Relaxed surfaces of PtAlBe2 (Fm-3m)

Miller indices refer to the conventional cell with roughly a = 5.6 Å. A slab's termination, or an adsorbate's site, needn't be the most stable one. Unless it was free, the lattice is the bulk crystal's, which may come from another functional.

A (100) slab (12 Al, 24 Be and 12 Pt atoms), relaxed in r2SCAN with the first 28 atoms held:
48
Lattice="3.9898 0 0 0 7.9796 0 0 0 31.1472" pbc="T T F"
Al 0 0 11.342
Pt 1.995 1.995 11.342
Al 0 3.99 11.342
Pt 1.995 5.985 11.342
Be 1.995 0 12.752
Be 0 1.995 12.752
Be 1.995 3.99 12.752
Be 0 5.985 12.752
Pt 0 0 14.163
Al 1.995 1.995 14.163
Pt 0 3.99 14.163
Al 1.995 5.985 14.163
Be 1.995 0 15.574
Be 0 1.995 15.574
Be 1.995 3.99 15.574
Be 0 5.985 15.574
Al 0 0 16.984
Pt 1.995 1.995 16.984
Al 0 3.99 16.984
Pt 1.995 5.985 16.984
Be 1.995 0 18.395
Be 0 1.995 18.395
Be 1.995 3.99 18.395
Be 0 5.985 18.395
Pt 0 0 19.805
Al 1.995 1.995 19.805
Pt 0 3.99 19.805
Al 1.995 5.985 19.805
Al 1.995 4.79 7.41
Be 0 6.12 7.498
Be 1.995 7.296 7.626
Al 1.995 1.947 8.411
Pt 0 3.858 8.542
Pt 0 0.129 8.587
Be 0 5.98 9.777
Be 1.995 4.075 9.899
Be 1.995 7.851 9.879
Be 0 2.012 9.996
Be 0 1.909 21.249
Be 1.995 3.973 21.151
Be 0 6.113 21.268
Be 1.995 0.005 21.37
Pt 1.995 2.127 22.605
Pt 1.995 5.855 22.56
Al 0 4.037 22.736
Be 0 6.669 23.521
Be 1.995 7.845 23.649
Al 0 1.194 23.737

A (100) slab (6 Al, 12 Be and 6 Pt atoms), relaxed in r2SCAN with the first 12 atoms held:
24
Lattice="3.9898 0 0 0 3.9898 0 0 0 29.7366" pbc="T T F"
Pt 0 0 11.342
Al 1.995 1.995 11.342
Be 1.995 0 12.752
Be 0 1.995 12.752
Al 0 0 14.163
Pt 1.995 1.995 14.163
Be 1.995 0 15.574
Be 0 1.995 15.574
Pt 0 0 16.984
Al 1.995 1.995 16.984
Be 1.995 0 18.395
Be 0 1.995 18.395
Be 1.995 0 7.277
Be 0 1.995 7.277
Pt 1.995 1.995 8.396
Al 0 0 8.538
Be 1.995 0 9.931
Be 0 1.995 9.931
Al 0 0 19.83
Pt 1.995 1.995 19.838
Be 1.995 0 21.287
Be 0 1.995 21.287
Pt 0 0 22.492
Al 1.995 1.995 22.748

A (111) slab (10 Al, 20 Be and 10 Pt atoms), relaxed in r2SCAN with the first 18 atoms held:
40
Lattice="3.9898 0 0 0 6.9105 0 0 0 30.5082" pbc="T T F"
Pt 0 2.304 11.996
Pt 1.995 5.759 11.996
Be 1.995 1.152 12.811
Be 0 4.607 12.811
Al 0 0 13.625
Al 1.995 3.455 13.625
Be 0 2.304 14.44
Be 1.995 5.759 14.44
Pt 1.995 1.152 15.254
Pt 0 4.607 15.254
Be 0 0 16.069
Be 1.995 3.455 16.069
Al 0 2.304 16.883
Al 1.995 5.759 16.883
Be 1.995 1.152 17.697
Be 0 4.607 17.697
Pt 0 0 18.512
Pt 1.995 3.455 18.512
Al 0 0.914 7.285
Be 1.995 6.418 7.306
Be 0 3.249 8.021
Be 1.995 4.288 8.09
Pt 0 5.494 8.186
Pt 1.995 1.977 8.343
Al 1.995 6.582 9.644
Be 0 1.713 9.718
Al 0 4.482 10.477
Be 1.995 2.192 10.682
Be 0 0.014 11.277
Be 0 2.29 19.232
Be 1.995 0.111 19.827
Al 0 4.732 20.032
Be 0 0.591 20.791
Al 1.995 2.632 20.865
Pt 1.995 0.327 22.166
Pt 0 3.72 22.323
Be 1.995 4.926 22.418
Be 0 5.965 22.487
Al 0 1.39 23.223
Be 1.995 2.796 23.202

A (311) slab (14 Al, 28 Be and 14 Pt atoms), relaxed in r2SCAN with the first 22 atoms held:
56
Lattice="6.9105 0 0 2.3035 7.6399 0 0 0 26.1287" pbc="T T F"
Be 6.911 2.084 10.938
Be 8.062 5.904 10.938
Pt 4.607 2.778 11.363
Pt 5.759 6.598 11.363
Be 2.304 3.473 11.788
Be 3.455 7.293 11.788
Al 5.759 0.347 12.214
Al 6.911 4.167 12.214
Be 3.455 1.042 12.639
Be 4.607 4.862 12.639
Pt 1.152 1.736 13.064
Pt 2.304 5.556 13.064
Be 5.759 2.431 13.49
Be 6.911 6.251 13.49
Al 3.455 3.125 13.915
Al 4.607 6.945 13.915
Be 0 0 14.34
Be 1.152 3.82 14.34
Pt 4.607 0.695 14.766
Pt 5.759 4.514 14.766
Be 2.304 1.389 15.191
Be 3.455 5.209 15.191
Al 5.305 2.613 7.23
Al 2.434 3.441 7.266
Be 7.006 4.214 7.83
Be 5.668 0.411 7.919
Pt 3.345 1.132 8.005
Pt 4.51 4.854 8.02
Be 3.912 7.161 8.113
Be 0.75 1.821 8.232
Be 2.035 5.632 8.328
Al 6.357 6.425 8.746
Be 3.723 3.032 9.313
Pt 2.319 7.606 9.748
Pt 1.337 3.739 9.791
Be 5.883 4.146 9.871
Be 4.725 0.881 9.987
Al 2.272 1.226 10.302
Al 3.58 5.306 10.344
Al 6.942 2.247 15.826
Al 7.938 5.806 15.785
Be 4.489 2.591 16.142
Be 5.634 6.967 16.258
Pt 3.27 7.374 16.338
Pt 2.288 3.507 16.381
Be 5.491 0.44 16.816
Al 5.16 4.687 17.383
Be 2.572 5.48 17.801
Be 1.553 1.652 17.896
Be 7.605 3.951 18.016
Pt 5.869 2.341 18.123
Pt 7.007 6.259 18.108
Be 3.546 3.062 18.21
Be 4.512 6.899 18.299
Al 6.78 0.032 18.863
Al 3.909 0.86 18.899

A (211) slab (9 Al, 18 Be and 9 Pt atoms), relaxed in r2SCAN with the first 12 atoms held:
36
Lattice="3.9898 0 0 0 9.7729 0 0 0 23.434" pbc="T T F"
Pt 1.995 0 10.565
Be 1.995 2.443 10.565
Al 1.995 4.886 10.565
Be 1.995 7.33 10.565
Al 0 1.629 11.717
Be 0 4.072 11.717
Pt 0 6.515 11.717
Be 0 8.959 11.717
Be 1.995 0.814 12.869
Pt 1.995 3.258 12.869
Be 1.995 5.701 12.869
Al 1.995 8.144 12.869
Al 0 4.696 7.205
Be 0 7.141 7.336
Be 1.995 8.226 7.319
Pt 0 9.487 7.319
Be 0 2.321 7.457
Al 1.995 1.031 7.772
Be 1.995 3.484 8.12
Pt 1.995 6.06 8.135
Be 0 1.085 9.384
Be 0 5.902 9.418
Al 0 8.367 9.438
Pt 0 3.434 9.604
Pt 0 9.597 13.83
Be 0 2.172 14.05
Al 0 4.664 13.996
Be 0 7.129 14.016
Pt 1.995 6.971 15.299
Be 1.995 9.546 15.314
Al 1.995 2.227 15.662
Be 0 0.937 15.977
Pt 0 3.543 16.115
Be 1.995 4.805 16.115
Be 0 5.89 16.098
Al 0 8.335 16.229
